Relaxed crystal structures

NiFe2S4 (Fd-3m), relaxed in r2SCAN:
{"group": "Fd-3m", "origin": 2, "cell": {"a": 9.417}, "sites": [["Ni", "8a", 0.125, 0.125, 0.125], ["Fe", "16d", 0.5, 0.5, 0.5], ["S", "32e", 0.2565, 0.2565, 0.2565]]}

CoTi2S4 (Fd-3m), relaxed in PBEsol:
{"group": "Fd-3m", "origin": 2, "cell": {"a": 9.762}, "sites": [["Co", "8a", 0.125, 0.125, 0.125], ["Ti", "16d", 0.5, 0.5, 0.5], ["S", "32e", 0.2514, 0.2514, 0.2514]]}

NiTi2S4 (Fd-3m), relaxed in PBEsol:
{"group": "Fd-3m", "origin": 2, "cell": {"a": 9.756}, "sites": [["Ni", "8a", 0.125, 0.125, 0.125], ["Ti", "16d", 0.5, 0.5, 0.5], ["S", "32e", 0.2517, 0.2517, 0.2517]]}

NiFe2S4 (Imma), relaxed in r2SCAN:
{"group": "Imma", "cell": {"a": 6.994, "b": 6.881, "c": 9.804}, "sites": [["Fe", "4e", 0, 0.25, 0.1268], ["Fe", "4b", 0, 0, 0.5], ["Ni", "4d", 0.25, 0.25, 0.75], ["S", "8h", 0, 0.9839, 0.2548], ["S", "8i", 0.2572, 0.25, 0.9932]]}
